Relaxed structures from a DFT study of these cases:
- an O vacancy with added Cl near the interface of amorphous Al2O3 on bixbyite In2O3(001)
- an O vacancy near the interface of amorphous Al2O3 on bixbyite In2O3(001)

They can include metastable forms and reference structures, such as a clean host or a free molecule. Learned potentials proposed many of the starting structures, and made any amorphous part.

A periodic cell (Al44In48O137, charge +1, net moment 1 μB), relaxed in r2SCAN:
229
Lattice="10.1571 0 0 0 10.1571 0 0 0 26.5713" pbc="T T T"
O 6.557 4.134 0.061
O 1.992 4.551 0.292
O 3.912 9.522 0.329
In 2.703 7.828 0.961
In 7.912 2.762 1.106
In 0.115 5.015 1.097
In 0.237 9.884 1.07
In 5.318 0.626 1.243
In 7.633 7.807 1.155
In 2.742 2.827 1.253
In 5.375 5.49 1.259
O 9.341 1.304 2.072
O 1.231 6.497 2.134
O 6.337 9.155 2.126
O 4.245 4.078 2.216
O 4.035 6.845 2.334
O 1.751 9.225 2.403
O 3.699 1.384 2.541
O 8.767 4.191 2.471
O 6.82 6.391 2.519
O 9.105 8.718 2.463
O 6.537 1.807 2.604
O 1.401 3.689 2.684
In 7.852 0.183 3.317
In 2.689 5.301 3.314
In 10.006 2.726 3.679
In 0.51 7.816 3.651
In 5.544 7.818 3.668
In 4.955 2.731 3.762
In 2.694 0.208 3.989
In 7.821 5.28 4.056
O 1.38 1.754 4.824
O 6.475 3.737 4.824
O 9.134 6.864 4.794
O 4.03 8.783 4.756
O 6.817 9.252 4.846
O 8.773 1.323 4.858
O 3.689 4.196 4.894
O 1.76 6.41 4.878
O 9.238 4.084 5.249
O 6.347 6.498 5.229
O 1.279 9.163 5.203
O 4.13 1.393 5.272
In 0.184 0.547 6.212
In 2.714 2.761 6.212
In 7.81 2.751 6.217
In 5.247 4.964 6.227
In 0.188 5.637 6.209
In 2.701 7.835 6.209
In 7.782 7.836 6.197
In 5.258 10.025 6.2
O 6.366 1.421 7.18
O 1.293 4.1 7.202
O 4.132 6.504 7.199
O 9.212 9.173 7.166
O 8.761 6.413 7.548
O 1.748 1.333 7.579
O 9.143 1.783 7.635
O 6.826 4.18 7.556
O 1.371 6.872 7.646
O 6.444 8.81 7.623
O 3.672 9.268 7.551
O 4.053 3.726 7.659
In 7.782 0.228 8.381
In 2.713 5.298 8.406
In 0.535 2.744 8.746
In 5.607 2.771 8.748
In 9.978 7.838 8.73
In 4.889 7.87 8.741
In 2.711 0.229 9.101
In 7.797 5.292 9.074
O 6.428 6.873 9.831
O 4.047 1.824 9.915
O 9.147 3.699 9.873
O 1.345 8.813 9.888
O 8.754 9.282 9.919
O 6.822 1.344 9.951
O 1.768 4.176 9.977
O 3.652 6.444 9.962
O 6.406 4.117 10.333
O 9.203 6.48 10.334
O 1.289 1.416 10.374
O 4.111 9.227 10.357
In 0.186 4.915 11.244
In 5.224 5.648 11.227
In 7.753 7.864 11.201
In 5.219 0.679 11.314
In 7.821 2.733 11.269
In 2.728 2.754 11.332
In 2.679 7.867 11.264
In 0.148 10.035 11.283
O 4.163 4.134 12.238
O 6.335 9.269 12.155
O 1.265 6.446 12.29
O 9.216 1.38 12.407
O 6.686 6.521 12.606
O 9.105 8.775 12.621
O 6.489 1.914 12.727
O 1.365 3.652 12.745
O 8.866 4.11 12.659
O 3.96 6.936 12.737
O 1.69 9.22 12.71
O 3.705 1.432 12.848
In 7.73 0.139 13.432
In 2.703 5.287 13.396
In 0.418 7.725 13.737
In 5.433 8.041 13.655
In 10.102 2.646 13.891
In 4.979 2.926 13.947
In 7.807 5.32 13.877
In 2.626 0.195 14.19
O 8.914 6.824 14.722
O 6.949 8.842 14.829
O 3.465 4.069 14.893
O 6.257 4.495 14.91
O 4.254 9.29 14.884
O 1.06 1.244 15.12
O 8.708 0.706 15.28
O 1.845 6.184 15.253
O 5.994 1.546 15.357
O 8.819 3.349 15.513
O 0.868 8.655 15.579
Al 7.969 7.863 15.82
Al 7.638 1.968 15.883
Al 4.894 0.298 16.068
Al 10.099 10.108 16.155
O 3.41 1.245 16.319
O 1.202 3.702 16.337
Al 2.659 4.828 16.254
Al 6.154 4.986 16.582
Al 1.849 1.992 16.725
O 6.886 6.747 16.701
Al 1.207 7.065 16.712
Al 9.702 4.337 16.803
O 8.869 8.808 17.078
O 4.7 4.218 17.184
O 9.761 6.117 17.157
O 7.673 4.542 17.483
O 5.631 9.718 17.512
O 0.611 0.905 17.575
O 7.376 1.856 17.608
O 2.458 5.923 17.665
O 1.208 8.276 18.108
Al 7.955 6.197 18.17
O 2.406 2.814 18.389
Al 4.168 3.194 18.509
O 9.691 3.648 18.493
Al 9.676 8.341 18.603
Al 6.439 0.726 18.693
Al 7.959 3.14 18.692
Al 5.731 8.206 18.661
O 4.022 7.835 18.818
O 6.391 6.555 19.112
O 4.919 1.703 19.283
Al 2.518 8.614 19.28
Al 0.767 0.725 19.356
Al 1.088 3.556 19.398
Al 3.115 6.068 19.366
O 8.902 7.021 19.497
O 6.742 9.363 19.639
O 2.441 0.173 19.706
O 6.748 3.859 19.709
O 4.183 4.536 19.682
O 9.653 9.674 19.744
O 7.655 1.496 20.005
O 1.765 4.923 20.229
O 0.395 2.163 20.321
O 2.116 7.31 20.362
Al 5.95 5.391 20.494
Al 3.944 0.976 20.752
Al 8.133 9.915 20.776
Al 6.487 2.611 20.992
O 4.438 6.359 21.139
Al 8.564 6.833 21.299
O 3.134 2.455 21.501
Al 3.77 4.193 21.453
O 5.574 1.233 21.726
Al 9.354 2.316 21.713
O 7.303 5.708 21.651
Al 1.654 6.167 21.7
O 5.48 3.981 21.818
O 7.866 8.416 21.839
O 3.756 9.521 21.758
O 10.041 6.154 22.047
O 9.105 0.597 22.107
O 7.821 3.038 22.072
Al 4.022 7.731 22.183
O 0.206 3.448 22.602
O 2.551 4.692 22.631
Al 1.886 2.879 22.848
O 1.49 0.993 22.92
O 2.444 7.354 22.883
Al 6.946 4.316 23.073
Al 2.943 0.018 23.194
Al 0.021 0.097 23.439
Al 6.934 8.333 23.408
Al 5.738 1.219 23.496
Al 9.955 5.007 23.463
O 5.212 7.807 23.516
O 0.125 8.585 23.947
O 6.911 10.069 24.007
O 4.107 0.971 24.099
O 6.184 2.779 24.134
O 6.133 5.472 24.141
O 8.42 4.714 24.174
O 7.963 7.4 24.454
O 1.76 3.167 24.621
O 0.911 5.88 24.565
Al 1.781 7.739 24.566
O 2.503 9.397 24.656
O 9.535 1.105 24.801
Al 4.847 6.42 24.9
Al 2.376 4.91 25.201
O 4.152 4.637 25.305
Al 7.476 5.808 25.312
Al 7.954 0.418 25.391
Al 9.454 7.817 25.413
O 3.154 6.851 25.473
Al 0.526 2.304 25.592
Al 5.316 3.322 25.571
Al 3.254 0.527 25.75
O 6.035 6.792 26.289
O 0.897 8.11 26.316
O 8.628 9.204 26.308
O 4.263 2.062 26.419
O 1.633 1.213 26.538
O 6.964 1.266 26.5
O 9.632 3.298 26.535
O 8.814 6.385 26.552

A periodic cell (Al44In48O137, charge +1, net moment 1 μB), relaxed in r2SCAN:
229
Lattice="10.1571 0 0 0 10.1571 0 0 0 26.5713" pbc="T T T"
O 6.509 4.044 0.111
O 1.964 4.519 0.244
O 3.887 9.48 0.335
In 2.688 7.775 0.937
In 7.884 2.703 1.111
In 0.095 4.968 1.068
In 7.608 7.759 1.133
In 0.222 9.837 1.054
In 5.298 0.579 1.237
In 2.718 2.797 1.218
In 5.354 5.437 1.248
O 9.324 1.246 2.085
O 1.208 6.441 2.132
O 6.316 9.103 2.126
O 4.21 4.039 2.224
O 4.012 6.798 2.327
O 1.727 9.172 2.404
O 3.67 1.344 2.536
O 8.75 4.14 2.477
O 6.798 6.344 2.519
O 9.081 8.663 2.461
O 6.512 1.748 2.619
O 1.381 3.638 2.67
In 7.833 0.125 3.31
In 2.662 5.25 3.304
In 0.485 7.765 3.637
In 9.984 2.678 3.667
In 5.522 7.765 3.655
In 4.922 2.68 3.753
In 2.668 0.159 3.976
In 7.797 5.228 4.049
O 1.352 1.708 4.828
O 6.445 3.684 4.826
O 9.112 6.812 4.796
O 4.008 8.726 4.755
O 6.797 9.194 4.848
O 8.748 1.271 4.86
O 3.658 4.144 4.903
O 1.734 6.356 4.879
O 6.318 6.441 5.233
O 1.255 9.112 5.203
O 4.099 1.338 5.273
O 9.213 4.031 5.257
In 0.157 0.497 6.205
In 2.686 2.709 6.213
In 7.781 2.695 6.214
In 5.219 4.902 6.227
In 0.162 5.586 6.212
In 2.673 7.779 6.204
In 7.757 7.779 6.194
In 5.231 9.965 6.192
O 6.34 1.361 7.167
O 1.268 4.051 7.218
O 4.096 6.436 7.203
O 9.191 9.119 7.173
O 8.732 6.361 7.544
O 3.643 9.205 7.543
O 1.72 1.282 7.583
O 9.119 1.728 7.635
O 6.794 4.12 7.562
O 6.415 8.748 7.621
O 4.02 3.664 7.673
O 1.345 6.818 7.654
In 7.764 0.161 8.375
In 2.683 5.241 8.432
In 4.862 7.787 8.731
In 9.952 7.787 8.743
In 0.504 2.694 8.751
In 5.569 2.7 8.752
In 2.677 0.167 9.095
In 7.761 5.247 9.073
O 6.406 6.813 9.825
O 6.803 1.281 9.909
O 4.017 1.742 9.94
O 9.121 3.668 9.854
O 1.328 8.76 9.898
O 8.726 9.221 9.943
O 1.725 4.119 10.009
O 3.63 6.371 9.988
O 6.353 4.049 10.332
O 9.187 6.439 10.308
O 4.085 9.136 10.31
O 1.248 1.359 10.371
In 7.815 2.7 11.241
In 7.732 7.786 11.246
In 5.23 0.498 11.253
In 0.142 4.899 11.273
In 5.236 5.605 11.27
In 2.671 7.83 11.302
In 0.127 9.971 11.314
In 2.657 2.672 11.358
O 6.29 9.118 12.22
O 4.096 4.067 12.276
O 1.226 6.436 12.31
O 9.182 1.352 12.371
O 6.487 1.734 12.578
O 8.786 4.179 12.621
O 6.774 6.389 12.58
O 3.991 6.878 12.728
O 9.099 8.712 12.662
O 1.672 9.181 12.712
O 3.648 1.3 12.81
O 1.347 3.655 12.825
In 7.702 0.079 13.445
In 2.695 5.292 13.364
In 5.014 2.646 13.731
In 0.381 7.698 13.833
In 9.904 2.703 13.898
In 5.498 7.796 13.888
In 7.74 5.284 14.114
In 2.558 0.129 14.283
O 7.012 8.858 14.867
O 8.915 6.811 14.975
O 4.236 9.192 14.953
O 1.056 1.504 15.084
O 8.271 3.451 15.145
O 5.955 5.957 15.107
O 8.745 0.846 15.224
O 3.479 4.43 15.19
O 1.811 6.493 15.161
O 6.002 1.406 15.256
O 1.09 8.978 15.484
Al 5.121 4.639 15.778
Al 7.547 1.999 15.859
Al 8.029 8.035 15.993
Al 4.852 0.292 16.064
Al 10.131 0.144 16.161
O 3.361 1.281 16.166
Al 2.28 5.14 16.238
O 0.945 4.002 16.323
Al 1.857 2.146 16.671
Al 1.572 7.559 16.664
O 9.138 9.014 17.005
O 5.259 3.682 17.14
Al 9.836 4.949 17.219
O 6.993 7.527 17.303
O 8.06 4.923 17.44
O 0.139 6.637 17.35
O 0.655 1.103 17.549
O 7.536 1.988 17.615
O 2.762 6.159 17.566
O 5.607 9.943 17.552
O 1.456 8.647 18.083
O 2.506 2.987 18.231
Al 7.567 6.302 18.412
Al 4.309 3.201 18.477
Al 8.07 3.429 18.528
Al 9.857 8.149 18.481
Al 5.859 8.305 18.541
Al 6.573 0.823 18.71
O 9.848 3.9 18.674
O 4.138 7.975 18.906
Al 0.799 0.643 19.278
O 5.052 1.81 19.389
Al 3.352 6.219 19.352
O 6.193 6.605 19.391
Al 2.649 8.738 19.386
Al 1.23 3.506 19.474
O 4.312 4.601 19.549
O 8.852 6.982 19.489
O 6.85 9.409 19.569
O 2.537 0.307 19.727
O 6.909 3.938 19.693
O 9.749 9.538 19.68
O 7.753 1.471 20.073
O 0.444 2.088 20.245
O 1.99 4.867 20.295
O 2.09 7.317 20.257
Al 5.934 5.325 20.58
Al 8.23 9.839 20.703
Al 3.975 1.033 20.769
Al 6.485 2.588 20.917
O 4.278 6.267 21.188
Al 8.556 6.788 21.283
O 3.095 2.504 21.445
Al 3.672 4.279 21.374
Al 9.28 2.258 21.557
O 5.557 1.228 21.741
O 5.428 3.952 21.748
O 7.291 5.685 21.736
Al 1.679 6.186 21.651
O 3.753 9.484 21.744
O 7.882 8.379 21.816
O 10.064 6.119 21.988
O 9.156 0.543 22.056
O 7.776 2.984 22.081
Al 4.018 7.713 22.201
O 0.174 3.401 22.474
O 2.526 4.683 22.72
Al 1.849 2.857 22.809
O 2.412 7.375 22.846
O 1.515 0.972 22.926
Al 6.951 4.253 23.077
Al 2.95 10.141 23.187
Al 0.027 0.084 23.411
Al 9.972 4.954 23.394
Al 6.95 8.301 23.367
Al 5.749 1.192 23.487
O 5.23 7.741 23.495
O 0.122 8.574 23.949
O 6.91 10.027 23.995
O 4.118 0.925 24.103
O 6.179 2.745 24.149
O 8.447 4.676 24.16
O 6.133 5.395 24.168
O 7.962 7.371 24.441
O 0.867 5.884 24.547
Al 1.765 7.711 24.537
O 1.668 3.148 24.588
O 2.507 9.358 24.649
O 9.516 1.061 24.791
Al 4.844 6.361 24.896
Al 2.345 4.871 25.125
O 4.128 4.595 25.321
Al 7.502 5.786 25.269
Al 7.946 0.361 25.38
O 3.147 6.819 25.433
Al 9.462 7.771 25.392
Al 0.486 2.262 25.578
Al 5.293 3.283 25.57
Al 3.243 0.482 25.739
O 6.034 6.744 26.289
O 0.892 8.078 26.32
O 8.625 9.151 26.305
O 4.243 2.015 26.419
O 1.613 1.179 26.525
O 6.958 1.186 26.514
O 8.806 6.341 26.544
O 9.601 3.235 26.554

A periodic cell (Al44In48O137, charge +2), relaxed in r2SCAN:
229
Lattice="10.1571 0 0 0 10.1571 0 0 0 26.5713" pbc="T T T"
O 6.506 4.027 0.143
O 1.986 4.529 0.288
O 3.891 9.477 0.338
In 2.685 7.79 0.958
In 7.89 2.7 1.128
In 0.099 4.96 1.105
In 7.613 7.768 1.147
In 0.222 9.857 1.078
In 2.717 2.789 1.246
In 5.295 0.583 1.251
In 5.359 5.438 1.263
O 9.314 1.258 2.111
O 1.194 6.455 2.149
O 6.31 9.108 2.134
O 4.2 4.047 2.242
O 4.004 6.802 2.33
O 1.715 9.181 2.419
O 8.73 4.152 2.495
O 6.787 6.361 2.532
O 9.069 8.681 2.474
O 3.656 1.342 2.552
O 6.495 1.757 2.632
O 1.361 3.642 2.684
In 7.812 0.138 3.331
In 2.641 5.263 3.318
In 9.952 2.701 3.694
In 0.457 7.773 3.655
In 5.491 7.786 3.663
In 4.897 2.687 3.773
In 2.629 0.177 3.998
In 7.76 5.245 4.067
O 1.307 1.722 4.848
O 6.4 3.709 4.849
O 9.067 6.837 4.821
O 3.965 8.739 4.768
O 8.701 1.298 4.887
O 3.616 4.157 4.92
O 1.693 6.366 4.895
O 6.75 9.221 4.862
O 6.271 6.463 5.246
O 1.204 9.133 5.218
O 4.048 1.361 5.292
O 9.163 4.054 5.281
In 0.099 0.516 6.227
In 2.626 2.733 6.229
In 7.721 2.726 6.236
In 5.162 4.934 6.243
In 0.104 5.616 6.229
In 2.615 7.801 6.217
In 7.701 7.807 6.209
In 5.174 9.985 6.202
O 6.264 1.394 7.195
O 1.194 4.075 7.24
O 4.033 6.463 7.224
O 9.118 9.152 7.192
O 1.637 1.325 7.602
O 6.723 4.15 7.598
O 8.658 6.386 7.581
O 6.347 8.774 7.638
O 3.571 9.24 7.557
O 9.037 1.762 7.666
O 3.945 3.697 7.689
O 1.273 6.846 7.67
In 7.671 0.209 8.391
In 2.601 5.263 8.439
In 4.784 7.829 8.739
In 0.398 2.745 8.771
In 5.482 2.734 8.771
In 9.863 7.805 8.759
In 2.591 0.204 9.101
In 7.67 5.293 9.112
O 8.999 3.698 9.93
O 6.301 6.865 9.879
O 1.221 8.807 9.885
O 8.617 9.256 9.933
O 6.694 1.325 9.965
O 3.905 1.8 9.964
O 1.612 4.17 10.038
O 3.546 6.384 9.995
O 4.002 9.182 10.328
O 1.137 1.404 10.371
O 6.236 4.112 10.359
O 9.073 6.481 10.385
In 2.575 7.842 11.249
In 5.107 0.585 11.3
In 7.64 2.765 11.318
In 0.002 4.885 11.336
In 5.129 5.638 11.304
In 7.592 7.887 11.251
In 10.131 10.058 11.275
In 2.527 2.721 11.359
O 9.017 1.425 12.347
O 1.137 6.425 12.302
O 6.185 9.235 12.295
O 4.017 4.07 12.373
O 6.684 6.464 12.64
O 1.549 9.183 12.618
O 6.237 1.921 12.693
O 3.9 6.905 12.71
O 8.916 8.838 12.65
O 3.464 1.301 12.796
O 8.647 4.175 12.786
O 1.217 3.66 12.86
In 2.609 5.314 13.407
In 7.537 0.267 13.557
In 0.207 7.76 13.615
In 4.604 2.659 13.908
In 5.418 7.82 13.869
In 9.811 2.62 13.99
In 2.492 0.017 14.202
In 7.643 5.385 14.177
O 4.202 9.229 14.904
O 1.087 1.348 15.028
O 8.88 6.91 14.992
O 6.865 8.956 14.952
O 8.748 0.968 15.149
O 1.944 6.489 15.132
O 3.467 4.288 15.162
O 5.8 5.899 15.165
O 5.934 1.635 15.275
O 0.886 8.927 15.316
O 8.352 3.703 15.481
Al 4.908 0.286 16.005
Al 7.941 8.098 15.982
Al 10.069 0.193 16.056
O 3.445 1.328 16.071
O 0.983 3.667 16.121
Al 6.95 2.74 16.212
Al 4.712 5.061 16.229
Al 2.058 5.088 16.294
Al 1.107 7.504 16.369
Al 1.891 2.066 16.582
Al 9.64 4.463 16.884
O 5.442 3.633 17.002
O 9.173 8.919 16.991
O 0.496 5.951 17.054
O 7.021 7.452 17.306
O 3.413 5.586 17.412
O 0.732 0.966 17.507
O 5.641 9.899 17.505
O 8.035 4.801 17.645
O 7.487 1.986 17.672
O 1.363 8.306 17.951
O 2.567 2.892 18.175
Al 4.371 3.128 18.403
Al 7.649 6.262 18.444
O 9.907 3.598 18.477
Al 5.899 8.26 18.517
Al 9.811 8.315 18.569
Al 6.57 0.787 18.689
O 4.168 7.848 18.726
Al 8.163 3.245 18.76
Al 2.649 8.59 19.174
Al 0.889 0.696 19.28
O 5.059 1.717 19.32
Al 3.513 6.084 19.333
Al 1.285 3.481 19.363
O 6.277 6.585 19.428
O 8.971 7.002 19.436
O 6.912 9.396 19.541
O 2.575 0.15 19.609
O 4.441 4.453 19.574
O 9.805 9.632 19.707
O 6.966 3.896 19.805
O 7.823 1.503 20.05
O 2.065 4.832 20.152
O 2.209 7.238 20.182
O 0.549 2.108 20.284
Al 6.029 5.303 20.641
Al 4.039 0.943 20.735
Al 8.258 9.878 20.737
Al 6.567 2.577 21.004
O 4.367 6.237 21.129
Al 3.776 4.154 21.347
Al 8.644 6.792 21.288
O 3.181 2.405 21.44
Al 9.395 2.256 21.639
Al 1.772 6.12 21.586
O 5.645 1.189 21.723
O 3.813 9.481 21.731
O 5.509 3.931 21.825
O 7.394 5.681 21.757
O 7.941 8.38 21.793
O 10.151 6.095 21.947
O 9.207 0.54 22.074
O 7.868 2.95 22.146
Al 4.064 7.689 22.16
O 0.248 3.411 22.513
O 2.589 4.633 22.595
Al 1.924 2.85 22.821
O 2.464 7.333 22.796
O 1.552 0.974 22.932
Al 7.025 4.222 23.142
Al 2.998 10.144 23.17
Al 0.077 0.072 23.439
Al 10.034 4.968 23.4
Al 6.994 8.292 23.359
Al 5.787 1.176 23.494
O 5.279 7.718 23.454
O 0.165 8.555 23.94
O 6.951 10.017 23.989
O 4.152 0.932 24.094
O 6.227 2.724 24.173
O 8.515 4.688 24.184
O 6.194 5.391 24.182
O 8.012 7.381 24.437
O 0.947 5.876 24.527
Al 1.814 7.687 24.506
O 1.729 3.165 24.6
O 2.554 9.338 24.618
O 9.546 1.068 24.789
Al 4.885 6.343 24.896
Al 2.389 4.887 25.194
O 4.165 4.582 25.306
Al 7.551 5.811 25.281
Al 7.971 0.371 25.387
O 3.186 6.801 25.422
Al 9.502 7.792 25.412
Al 0.517 2.28 25.579
Al 5.316 3.258 25.591
Al 3.255 0.474 25.737
O 6.067 6.739 26.292
O 0.931 8.086 26.312
O 8.656 9.164 26.312
O 4.246 2.006 26.426
O 1.626 1.175 26.519
O 6.968 1.183 26.519
O 9.623 3.234 26.569
O 8.838 6.359 26.555

A periodic cell (Al44In48O137, charge +2), relaxed in r2SCAN:
229
Lattice="10.1571 0 0 0 10.1571 0 0 0 26.5713" pbc="T T T"
O 6.498 4.032 0.138
O 1.981 4.526 0.295
O 3.887 9.479 0.346
In 2.683 7.786 0.952
In 7.887 2.703 1.122
In 0.092 4.965 1.099
In 7.609 7.767 1.144
In 0.221 9.851 1.071
In 2.715 2.786 1.248
In 5.296 0.584 1.25
In 5.357 5.441 1.264
O 9.318 1.256 2.108
O 1.195 6.451 2.149
O 6.312 9.108 2.137
O 4.203 4.046 2.242
O 4.005 6.803 2.334
O 1.717 9.181 2.42
O 8.736 4.148 2.494
O 6.792 6.358 2.533
O 9.071 8.676 2.474
O 3.663 1.342 2.557
O 6.502 1.756 2.634
O 1.369 3.639 2.691
In 7.82 0.136 3.326
In 2.648 5.26 3.314
In 9.963 2.692 3.689
In 0.467 7.774 3.651
In 5.502 7.781 3.663
In 4.908 2.687 3.77
In 2.643 0.172 3.996
In 7.775 5.242 4.064
O 6.418 3.702 4.85
O 9.086 6.832 4.82
O 3.984 8.739 4.77
O 8.718 1.289 4.887
O 1.324 1.718 4.851
O 3.633 4.157 4.92
O 1.71 6.366 4.894
O 6.768 9.217 4.865
O 6.292 6.46 5.248
O 1.222 9.128 5.222
O 4.071 1.357 5.295
O 9.182 4.049 5.278
In 0.121 0.512 6.226
In 2.651 2.728 6.225
In 7.747 2.716 6.232
In 5.187 4.926 6.238
In 0.129 5.608 6.222
In 2.64 7.797 6.213
In 7.724 7.803 6.207
In 5.2 9.983 6.203
O 6.297 1.385 7.205
O 1.222 4.069 7.237
O 4.064 6.459 7.22
O 9.144 9.149 7.197
O 1.668 1.317 7.607
O 6.756 4.142 7.594
O 8.691 6.381 7.577
O 6.38 8.771 7.644
O 3.603 9.231 7.557
O 9.067 1.758 7.67
O 3.98 3.688 7.689
O 1.305 6.839 7.669
In 7.706 0.2 8.402
In 2.639 5.26 8.428
In 4.821 7.82 8.737
In 0.439 2.731 8.77
In 5.526 2.728 8.768
In 9.9 7.806 8.75
In 2.629 0.198 9.098
In 7.711 5.278 9.101
O 9.047 3.681 9.941
O 6.345 6.848 9.869
O 1.262 8.802 9.882
O 6.742 1.319 9.983
O 3.957 1.79 9.957
O 1.665 4.158 10.021
O 3.591 6.376 9.992
O 8.66 9.253 9.952
O 4.039 9.183 10.324
O 1.183 1.403 10.392
O 6.289 4.098 10.357
O 9.117 6.472 10.365
In 2.623 7.84 11.242
In 7.64 7.847 11.249
In 5.143 0.581 11.31
In 2.611 2.727 11.344
In 7.687 2.757 11.331
In 0.063 4.898 11.301
In 5.181 5.627 11.298
In 0.036 10.038 11.285
O 1.199 6.419 12.273
O 6.213 9.194 12.258
O 9.08 1.403 12.422
O 4.097 4.06 12.382
O 6.726 6.43 12.647
O 1.593 9.167 12.63
O 6.303 1.902 12.714
O 3.951 6.909 12.696
O 8.981 8.796 12.653
O 3.518 1.32 12.815
O 1.31 3.691 12.812
O 8.705 4.186 12.777
In 2.688 5.328 13.399
In 7.582 0.176 13.472
In 0.27 7.702 13.636
In 9.96 2.71 13.915
In 5.448 7.784 13.891
In 4.665 2.671 13.968
In 2.516 0.032 14.204
In 7.637 5.314 14.206
O 6.947 8.893 14.888
O 4.232 9.218 14.906
O 0.999 1.325 15.009
O 8.909 6.828 14.99
O 3.495 4.324 15.148
O 1.923 6.506 15.091
O 5.825 5.856 15.182
O 8.644 0.862 15.293
O 5.973 1.562 15.274
O 0.919 8.924 15.318
O 8.54 3.556 15.447
Al 7.53 2.084 15.931
Al 4.879 0.302 16.015
O 3.393 1.327 15.981
Al 7.97 8.033 15.964
Al 10.096 0.134 16.082
O 1.036 3.681 16.073
Al 4.747 5.015 16.297
Al 2.098 5.11 16.271
Al 1.138 7.508 16.394
Al 1.866 2.079 16.58
Al 9.672 4.482 16.817
O 0.539 5.947 17.048
O 9.214 8.839 16.975
O 5.277 3.611 17.122
O 6.989 7.491 17.283
O 3.39 5.656 17.406
O 0.722 0.953 17.496
O 8.033 4.902 17.501
O 5.604 9.919 17.507
O 7.491 1.952 17.657
O 1.371 8.315 17.97
O 2.493 2.873 18.187
O 9.828 3.598 18.395
Al 7.624 6.298 18.41
Al 4.297 3.119 18.455
Al 5.858 8.265 18.503
Al 8.036 3.388 18.558
Al 9.821 8.297 18.59
Al 6.535 0.79 18.719
O 4.138 7.872 18.746
Al 2.637 8.618 19.211
Al 0.855 0.716 19.285
Al 1.192 3.519 19.325
Al 3.449 6.085 19.332
O 5.015 1.707 19.361
O 6.235 6.558 19.378
O 8.946 6.995 19.433
O 6.876 9.36 19.526
O 2.537 0.176 19.633
O 4.348 4.446 19.63
O 9.774 9.64 19.695
O 6.933 3.895 19.759
O 7.725 1.427 20.087
O 1.941 4.89 20.093
O 2.184 7.276 20.216
O 0.485 2.141 20.256
Al 5.991 5.306 20.619
Al 8.211 9.875 20.732
Al 4.012 0.948 20.763
Al 6.546 2.56 20.979
O 4.352 6.252 21.133
Al 8.612 6.792 21.288
Al 3.775 4.143 21.385
O 3.153 2.41 21.468
Al 9.354 2.262 21.615
Al 1.73 6.125 21.576
O 7.358 5.682 21.734
O 3.781 9.482 21.743
O 5.602 1.198 21.75
O 5.504 3.93 21.82
O 7.91 8.379 21.796
O 10.114 6.103 21.96
O 9.191 0.542 22.064
O 7.838 2.961 22.121
Al 4.034 7.69 22.164
O 0.211 3.402 22.516
O 2.54 4.641 22.56
Al 1.886 2.848 22.812
O 2.441 7.323 22.81
O 1.531 0.971 22.94
Al 7 4.226 23.124
Al 2.977 10.145 23.185
Al 0.052 0.074 23.43
Al 10.012 4.964 23.401
Al 6.967 8.294 23.364
Al 5.767 1.179 23.506
O 5.251 7.723 23.465
O 0.148 8.559 23.944
O 6.933 10.017 23.997
O 4.134 0.928 24.113
O 6.214 2.727 24.176
O 8.49 4.687 24.176
O 6.173 5.394 24.175
O 7.991 7.381 24.438
O 0.925 5.872 24.536
Al 1.796 7.686 24.509
O 1.713 3.172 24.594
O 2.538 9.335 24.632
O 9.532 1.067 24.793
Al 4.867 6.35 24.891
Al 2.369 4.888 25.2
O 4.145 4.583 25.29
Al 7.532 5.807 25.275
Al 7.96 0.369 25.388
O 3.168 6.802 25.436
Al 9.485 7.79 25.409
Al 0.507 2.278 25.574
Al 5.301 3.267 25.587
Al 3.247 0.473 25.744
O 6.051 6.739 26.291
O 0.913 8.084 26.321
O 8.642 9.161 26.314
O 4.241 2.011 26.434
O 1.619 1.179 26.52
O 6.964 1.183 26.524
O 9.618 3.237 26.566
O 8.824 6.354 26.552
